Relaxed structures: amorphous Ti19La10Te71 oxide

A learned potential made each cell by melting and quenching, and DFT then relaxed it at 0 K.

A cell of the glass, with its volume free (La4O66Te24Ti6), relaxed in r2SCAN+rVV10:
100
Lattice="11.4997 0 0 0 11.4997 0 0 0 11.4997" pbc="T T T"
Te 1.094 8.448 0.14
Te 5.966 10.205 0.104
O 10.33 8.276 0.431
O 3.128 5.117 0.539
O 6.729 5.066 0.574
O 5.43 0.374 0.698
O 7.912 7.7 0.675
O 7.816 10.38 0.662
O 1.804 10.953 0.75
Te 9.353 1.059 1.027
O 1.223 1.815 1.169
O 9.669 2.909 1.238
O 5.015 2.975 1.24
Ti 2.284 3.565 1.246
La 5.109 6.686 1.341
Te 6.839 3.431 1.499
O 5.409 9.053 1.482
O 0.669 4.365 1.647
O 1.002 7.661 1.806
O 10.688 0.162 1.968
O 9.938 5.63 2.045
Ti 9.1 7.241 2.11
Ti 1.129 0.291 2.286
O 8.177 1.022 2.571
Te 10.694 4.04 2.812
O 3.066 0.468 2.899
O 2.938 3.292 2.935
O 3.529 6.856 3.048
O 7.663 6.881 3.107
O 5.834 4.954 3.244
O 10.069 8.394 3.241
O 0.913 10.093 3.21
O 5.969 11.07 3.419
Te 4.122 1.882 3.459
Te 7.861 10.757 3.556
Te 0.433 8.358 3.712
O 0.673 1.422 3.883
O 8.545 4.33 4.101
Te 5.126 9.339 4.173
O 0.182 5.058 4.282
Te 7.143 5.494 4.512
Te 3.536 6.309 4.808
O 6.881 9.198 4.86
O 8.14 0.103 5.171
O 3.45 1.836 5.244
Te 11.059 0.939 5.301
O 5.067 7.332 5.258
O 2.435 7.703 5.449
O 0.279 9.317 5.637
O 6.336 3.788 5.726
O 4.567 10.296 5.713
O 10.49 2.62 5.787
Te 2.643 11.33 5.888
Te 7.575 2.376 6.087
Te 10.95 4.979 6.071
O 11.202 6.892 6.054
O 6.086 1.342 6.519
O 1.039 0.905 6.574
O 1.03 4.46 6.935
Te 0.976 8.15 6.982
La 6.622 10.582 7.204
La 4.303 2.99 7.287
O 2.217 9.95 7.277
O 3.562 0.511 7.425
O 8.783 0.407 7.717
O 4.582 5.348 7.678
O 7.326 6.047 7.833
Te 8.758 7.256 7.861
O 7.657 2.844 8.056
Te 4.921 7.115 8.229
O 7.717 8.8 8.152
O 10.486 5.733 8.443
O 11.096 8.975 8.375
Te 0.606 2.931 8.553
O 2.419 2.891 8.576
O 3.099 7.463 8.693
O 4.797 9.77 8.703
Ti 3.338 10.695 8.788
Te 11.337 10.834 8.867
Te 8.286 1.365 9.246
O 6.687 0.424 9.441
O 5.119 2.939 9.543
La 6.851 4.615 9.693
O 1.569 10.562 9.717
O 8.824 7.032 9.812
O 0.575 1.424 9.928
O 9.102 4.009 10.027
O 0.53 4.162 10.04
O 5.146 6.502 10.08
O 3.698 0.439 10.17
Te 10.41 5.306 10.284
Te 2.744 6.095 10.287
O 10.295 10.683 10.393
O 0.896 6.837 10.527
Te 8.829 8.827 10.902
Ti 4.917 1.894 10.995
Ti 1.976 0.854 11.067
O 6.977 2.492 11.292
O 3.101 2.417 11.391
O 3.042 7.678 11.41

A cell of the glass, with its volume free (La2O65Te24Ti7), relaxed in r2SCAN+rVV10:
98
Lattice="11.332 0 0 0 11.332 0 0 0 11.332" pbc="T T T"
Te 3.152 9.442 0.003
Ti 4.349 6.335 0.148
O 1.316 9.01 0.234
O 6.564 11.284 0.223
O 6.113 6.87 0.408
O 10.131 3.714 0.49
O 10.823 6.529 0.498
O 9.016 1.211 0.667
O 2.891 3.47 0.724
O 7.199 3.835 0.801
Te 7.105 8.475 0.763
O 10.087 9.122 0.833
O 0.727 1.957 1.027
O 2.625 5.975 1.034
Ti 2.521 1.477 1.1
Te 0.196 10.242 1.38
O 2.381 10.956 1.479
O 3.89 8.483 1.571
Te 7.443 0.919 1.693
O 4.851 5.056 1.762
O 0.76 4.588 2.228
Te 2.898 4.71 2.421
Te 6.703 4.995 2.43
O 7.7 7.855 2.417
O 3.714 1.872 2.543
O 8.142 10.74 2.461
Te 10.504 3.657 2.823
O 9.245 5.008 2.783
O 0.548 8.795 2.797
O 6.749 3.2 3.143
Te 10.376 7.595 3.112
O 5.578 11.306 3.271
Te 3.314 8.355 3.469
O 3.052 6.497 3.614
O 5.123 8.121 3.948
Te 4.136 0.848 4.065
O 0.313 6.674 4.24
O 5.74 5.238 4.256
La 7.269 9.489 4.33
O 9.559 8.737 4.361
O 1.8 1.927 4.641
O 10.819 3.8 4.731
O 4.939 2.359 5.016
O 7.571 1.293 5.12
Te 6.758 3.025 5.146
Te 0.201 1.568 5.461
Te 5.339 6.529 5.585
O 6.984 7.367 5.728
O 3.417 9.538 5.715
Te 0.224 5.555 5.837
O 9.782 6.168 5.973
O 6.023 10.699 6.302
O 8.743 10.412 6.453
O 0.749 11.254 6.455
O 5.664 4.857 6.745
Te 10.349 9.299 6.734
O 0.723 7.261 6.938
Ti 7.798 0.67 6.971
O 0.394 2.55 7.08
Te 4.376 10.153 7.145
O 6.597 2.367 7.245
O 9.246 1.676 7.32
O 8.263 4.379 7.446
Te 2.734 3.102 7.498
O 2.786 5.45 7.531
O 5.065 8.339 7.589
O 2.793 1.18 7.675
O 10.719 4.74 7.739
Ti 9.127 6.107 7.757
O 9.35 8.043 7.758
Te 2.245 7.125 8.13
Ti 9.924 3.167 8.209
Te 6.478 4.027 8.249
Te 6.915 8.473 8.33
Te 1.106 0.082 8.42
O 4.443 3.096 8.431
O 10.84 10.101 8.388
O 7.239 6.609 8.479
O 2.273 9.992 8.74
O 7.299 0.347 8.822
O 2.212 3.343 9.35
O 9.79 6.086 9.51
O 10.912 2.482 9.629
O 1.211 6.6 9.581
O 8.531 3.437 9.728
Te 5.763 0.443 9.903
O 6.156 9.085 9.932
Ti 3.922 3.107 10.328
O 5.724 2.284 10.381
O 4.415 4.95 10.382
O 3.567 7.731 10.508
Te 10.343 7.793 10.561
O 3.348 1.307 10.85
La 0.868 4.767 10.925
O 8.397 7.779 10.853
O 11.277 11.262 10.925
Te 8.619 4.679 11.143
Ti 10.635 1.607 11.208

A cell of the glass, with its volume free (La4O66Te24Ti6), relaxed in r2SCAN+rVV10:
100
Lattice="11.6175 0 0 0 11.6175 0 0 0 11.6175" pbc="T T T"
Te 9.909 8.008 0.015
O 3.439 1.101 0.247
O 3.599 7.802 0.296
O 4.039 4.695 0.622
O 8.82 6.726 0.901
Te 2.244 4.988 1.097
O 11.371 7.65 1.141
O 5.269 9.956 1.181
O 8.075 3.391 1.282
O 6.03 7.305 1.343
O 8.49 9.168 1.272
Te 8.436 11.114 1.261
O 5.891 1.727 1.46
O 10.195 11.509 1.5
Te 4.388 0.701 1.908
Te 4.45 8.41 1.888
O 2.799 9.848 1.905
O 1.981 3.43 2.128
Te 6.389 3.927 2.124
Ti 7.603 7.461 2.19
Te 0.978 10.127 2.214
O 10.845 4.59 2.434
O 2.353 6.157 2.528
Te 11.088 2.751 2.618
O 7.37 5.52 2.811
O 1.338 0.183 3.075
O 8.027 11.248 3.136
O 3.875 2.028 3.206
La 11.519 6.727 3.286
O 6.695 8.691 3.375
O 9.156 7.782 3.523
O 9.596 2.359 3.697
O 0.774 9.001 3.727
O 7.004 3.207 3.843
Ti 2.444 2.839 4.038
Te 6.377 10.369 4.144
O 0.558 2.86 4.173
Te 8.449 4.346 4.541
O 3.332 4.272 4.748
Te 3.477 6.194 4.951
O 3.044 10.645 5.04
O 1.636 6.327 5.154
Te 1.401 11.541 5.325
La 9.163 0.539 5.365
Te 9.055 8.322 5.369
O 5.272 9.234 5.356
O 7.734 10.228 5.409
O 2.377 1.594 5.511
O 7.23 5.402 5.527
O 10.54 7.055 5.538
O 10.273 9.762 5.619
O 6.711 1.024 5.837
Te 5.283 2.163 6.113
O 8.745 3.142 6.069
O 3.067 8.174 6.352
La 0.709 8.082 6.609
O 4.437 5.887 6.66
Te 4.049 9.761 6.679
O 11.133 1.246 6.895
O 6.132 3.517 7.098
O 1.289 10.516 7.072
Ti 6.424 5.637 7.203
O 7.173 7.2 7.374
O 4.721 1.256 7.7
O 8.972 0.19 7.826
Te 0.125 2.818 7.832
O 2.077 6.355 7.836
O 4.991 8.388 7.834
Te 8.173 3.001 8.023
O 11.357 5.996 8.056
Ti 3.8 6.991 8.31
O 7.285 9.721 8.324
O 10.049 3.455 8.433
O 7.833 4.825 8.352
O 10.667 8.561 8.497
Te 9.658 6.92 8.59
La 11.169 10.948 8.691
O 5.524 6.203 9.016
Ti 6.575 8.107 9.015
Te 7.76 11.298 9.167
O 2.871 8.472 9.258
O 0.175 1.638 9.355
O 2.738 1.573 9.412
O 4.479 11.013 9.446
O 1.039 4.048 9.5
Te 1.139 5.912 9.46
O 4.685 3.483 9.644
Te 4.635 1.297 9.654
O 8.159 7.632 9.846
O 3.253 5.858 9.876
O 7.983 2.776 10.185
O 10.34 6.448 10.349
O 9.156 10.773 10.282
Ti 4.8 4.991 10.439
O 5.492 8.748 10.354
Te 3.743 9.457 10.653
O 1.1 11.237 10.677
Te 1.517 1.401 10.89
Te 8.325 4.313 11.207
O 6.551 4.885 11.421

A cell of the glass, with its volume free (La4O66Te24Ti6), relaxed in r2SCAN+rVV10:
100
Lattice="11.6184 0 0 0 11.6184 0 0 0 11.6184" pbc="T T T"
O 1.154 7.029 0.17
O 2.187 0.326 0.293
Te 7.291 6.992 0.287
O 4.019 2.237 0.37
Te 8.491 0.434 0.592
O 2.119 9.478 0.768
O 4.605 11.353 0.865
Te 5.157 3.684 0.971
O 7.819 5.228 0.966
O 5.562 6.723 1.059
Te 0.578 10.711 1.067
Te 3.278 0.994 1.694
O 8.162 1.858 1.739
Te 0.721 3.959 1.682
O 3.162 7.083 1.815
O 1.793 2.417 1.945
O 11.485 9.074 1.874
Ti 1.486 7.885 1.959
O 8.27 7.439 2.053
O 4.047 4.632 2.19
O 9.928 11.451 2.261
O 5.523 2.48 2.424
O 10.78 3.376 2.384
O 1.179 11.312 2.742
O 0.226 6.643 2.819
Ti 4.757 6.666 2.821
Te 8.198 5.531 2.938
O 6.415 5.779 3.38
La 9.521 9.119 3.352
Te 7.129 1.907 3.517
O 5.137 8.267 3.459
O 7.935 3.596 3.558
O 1.917 8.411 3.694
O 7.33 10.072 3.703
Te 10.627 0.875 3.767
O 1.545 4.432 3.759
Te 3.313 3.953 4.143
O 4.457 10.732 4.282
O 3.895 5.766 4.415
O 8.894 1.181 4.515
Te 0.852 6.811 4.622
Te 5.889 9.542 4.749
O 8.623 7.407 4.806
O 10.698 10.881 4.764
O 11.313 8.3 5.098
O 5.986 2.649 5.173
La 1.506 10.276 5.167
O 1.489 1.067 5.431
O 10.886 5.879 5.514
Te 4.527 0.729 5.753
O 6.251 11.57 5.967
O 3.158 4.073 6.184
Te 9.627 7.115 6.333
Te 9.898 3.74 6.424
O 10.684 1.619 6.596
O 8.252 2.848 6.625
O 8.787 5.388 6.8
O 3.578 11.088 6.823
La 8.533 0.213 6.947
Ti 6.315 2.978 6.922
Te 3.872 5.698 6.881
O 2.386 8.846 6.885
O 7.911 9.443 7.023
O 1.944 6.231 7.08
Te 0.873 1.515 7.176
O 5.659 4.627 7.182
O 4.841 1.817 7.402
O 0.744 11.261 7.528
O 7.066 7.05 7.847
O 11.562 8.876 7.975
O 5.241 9.01 8.004
Ti 1.408 7.658 8.095
Ti 3.551 9.702 8.119
O 10.566 3.864 8.174
O 7.194 1.853 8.4
Te 7.057 8.998 8.609
O 9.747 10.854 8.73
O 3.606 5.191 8.786
Te 7.445 5.545 8.937
O 6.944 11.011 8.932
Te 11.447 10.349 9.169
O 11.614 1.491 9.305
O 0.337 6.539 9.279
O 2.657 8.223 9.266
Te 6.005 0.979 9.561
O 3.366 10.802 9.568
Te 3.495 3.484 9.688
O 5.322 3.162 9.786
O 8.791 6.356 9.976
Te 10.451 2.703 10.096
O 6.188 6.076 10.337
O 10.766 8.809 10.603
Te 11.088 6.967 10.873
O 7.209 1.365 11.015
La 3.621 6.917 11.052
O 4.702 8.952 11.126
O 0.113 3.584 11.153
O 3.478 4.526 11.249
O 10.043 1.107 11.42
Ti 3.624 10.302 11.356

A cell of the glass, with its volume free (La2O65Te24Ti7), relaxed in r2SCAN+rVV10:
98
Lattice="11.4259 0 0 0 11.4259 0 0 0 11.4259" pbc="T T T"
O 4.199 0.889 0.206
La 0.489 0.77 0.507
Te 2.056 4.137 0.638
O 5.171 9.74 0.699
O 0.75 5.494 0.756
O 10.425 2.529 1.028
O 2.816 7.231 0.998
O 2.475 10.314 1.048
Te 6.823 10.595 0.976
O 9.583 11.211 1.24
O 7.665 2.373 1.35
O 4.871 3.408 1.411
Te 5.52 5.313 1.673
Te 9.308 6.281 1.8
O 10.849 7.438 1.815
O 2.371 1.493 2.047
Ti 1.161 6.911 2.091
O 5.969 7.317 2.325
Ti 4.357 1.925 2.358
O 7.086 4.813 2.553
O 7.261 9.752 2.656
Te 3.107 9.582 2.789
O 4.984 0.157 2.888
O 10.022 4.978 2.913
O 1.51 8.577 2.871
O 0.068 0.56 2.969
O 4.149 5.41 3.033
Te 9.82 11.041 3.076
Te 7.91 2.885 3.208
O 0.78 3.204 3.237
O 8.671 7.385 3.231
O 8.693 1.056 3.613
O 6.176 2.33 3.558
O 1.216 5.827 3.563
Te 6.93 8.093 3.735
Te 1.748 1.548 3.869
O 3.586 2.462 3.887
O 2.454 10.894 3.928
Te 0.089 4.544 4.451
Te 5.874 11.342 4.598
O 5.258 9.592 4.743
Te 4.095 5.68 4.94
O 3.206 7.282 4.997
O 5.892 6.306 5.066
O 8.37 10.179 5.055
O 1.7 3.841 5.582
O 4.59 0.622 5.863
O 7.629 2.969 6.015
O 8.413 6.004 6.177
O 0.175 6.149 6.306
O 9.919 8.224 6.345
Te 5.65 3.087 6.472
O 10.426 3.226 6.504
Ti 8.685 9.595 6.608
O 7.103 8.359 6.743
Ti 6.804 6.356 6.884
La 2.234 7.701 7.196
Ti 3.401 0.366 7.324
O 3.617 2.77 7.349
O 5.857 4.77 7.296
Te 10.057 6.595 7.276
Te 8.969 2.601 7.4
O 4.796 7.467 7.448
O 2.945 10.091 7.363
O 1.635 1.032 7.535
Te 1.989 3.783 7.471
O 2.798 5.452 7.506
O 9.886 10.912 7.583
Te 5.588 9.172 7.659
O 7.381 10.803 7.729
O 6.194 2.163 8.027
O 8.666 4.071 8.534
O 0.082 7.766 8.542
Te 0.619 11.188 8.631
O 7.48 6.527 8.658
O 8.737 8.965 8.85
O 4.356 0.419 8.914
Te 8.715 10.84 9.126
O 10.987 1.015 9.518
O 6.053 8.774 9.454
O 2.57 7.833 9.65
Te 5.276 2.045 9.812
Ti 7.628 5.007 9.918
Ti 7.639 7.907 10.139
O 1.912 11.379 10.141
O 6.366 3.871 10.229
O 10.891 9.91 10.323
O 6.697 0.998 10.351
Te 11.247 8.057 10.408
O 2.986 5.102 10.576
O 9.545 7.271 10.585
Te 3.686 6.896 10.773
O 1.354 2.901 10.93
Te 3.664 10.657 10.906
O 7.111 6.451 11.109
O 8.894 4.409 11.229
Te 8.964 2.528 11.365
O 7.79 9.354 11.378

A cell of the glass, with its volume free (La4O66Te24Ti6), relaxed in r2SCAN+rVV10:
100
Lattice="11.5788 0 0 0 11.5788 0 0 0 11.5788" pbc="T T T"
Te 8.866 4.208 0.134
O 4.565 4.456 0.222
O 6.513 8.445 0.189
La 1.437 10.986 0.241
O 7.053 3.725 0.314
O 1.884 4.462 0.277
O 9.101 8.466 0.403
O 10.72 11.411 0.372
O 0.496 8.762 0.48
O 4.833 10.765 0.7
O 1.587 1.77 0.951
O 7.125 6.17 1.256
O 2.835 6.64 1.323
Te 10.817 7.832 1.435
Te 6.672 0.142 1.511
Ti 3.302 4.893 1.503
O 8.537 0.918 1.741
O 8.695 4.09 2.102
Te 6.938 8.031 2.064
O 5.831 2.967 2.341
O 6.999 10.129 2.446
Ti 6.84 4.666 2.466
O 11.277 2.986 2.578
Te 2.562 7.99 2.616
O 10.319 9.273 2.622
O 2.258 11.008 2.559
Te 1.382 2.253 2.772
O 2.462 3.826 2.804
O 4.765 5.213 2.834
O 5.177 7.951 2.803
O 0.74 7.511 2.877
O 4.181 1.239 3.222
La 9.201 2.271 3.676
O 6.861 6.198 3.751
Te 3.552 11.158 3.932
O 3.045 6.859 4.037
O 6.894 1.068 4.058
Te 11.167 5.489 4.104
O 9.783 6.888 4.075
Te 5.538 2.476 4.167
O 7.243 3.727 4.198
Ti 5.052 6.466 4.158
Te 9.446 8.908 4.35
O 9.094 11.096 4.5
O 9.884 4.365 4.865
O 1.984 9.429 4.938
O 2.309 0.429 5.1
Te 0.664 10.779 5.172
O 10.922 1.714 5.298
O 10.966 9.067 5.423
Te 7.61 11.453 5.635
O 5.366 5.267 5.669
O 0.44 5.972 5.655
O 7.335 8.092 5.695
O 4.993 0.723 5.832
La 8.017 5.583 5.803
O 4.616 7.807 5.785
O 8.297 1.46 6.314
La 2.137 7.439 6.33
O 2.919 5.14 6.803
O 4.226 3.098 7.043
Te 5.999 8.363 6.963
Te 10.63 1.993 7.097
O 0.487 3.256 7.128
O 0.642 10.912 7.061
O 8.723 10.392 7.158
O 6.833 3.991 7.287
O 9.519 6.684 7.354
Ti 2.272 3.488 7.468
O 9.417 3.474 7.461
Te 4.878 4.897 7.466
Te 4.404 0.928 7.597
O 3.548 10.788 7.559
O 2.564 1.52 7.774
O 6.351 6.751 7.836
O 0.594 7.193 8.305
O 3.278 7.742 8.505
Te 7.762 3.026 8.611
Te 10.687 6.012 8.587
Ti 1.892 11.156 8.573
Te 9.601 10.092 8.756
O 2.229 4.092 9.146
O 5.78 3.209 9.509
O 8.041 9.106 9.453
O 1.344 9.519 9.46
O 9.249 0.144 9.556
O 8.356 4.495 9.627
O 1.011 0.593 9.706
Te 2.031 7.795 9.875
O 10.056 7.05 10.067
O 3.34 11.209 10.114
Te 8.059 7.592 10.65
Te 4.694 9.979 10.606
O 3.399 2.298 10.676
Te 1.637 2.994 10.71
O 9.518 2.504 11.225
O 3.328 8.762 11.184
Te 5.265 2.795 11.27
O 7.434 11.39 11.378
Ti 9.253 0.626 11.55
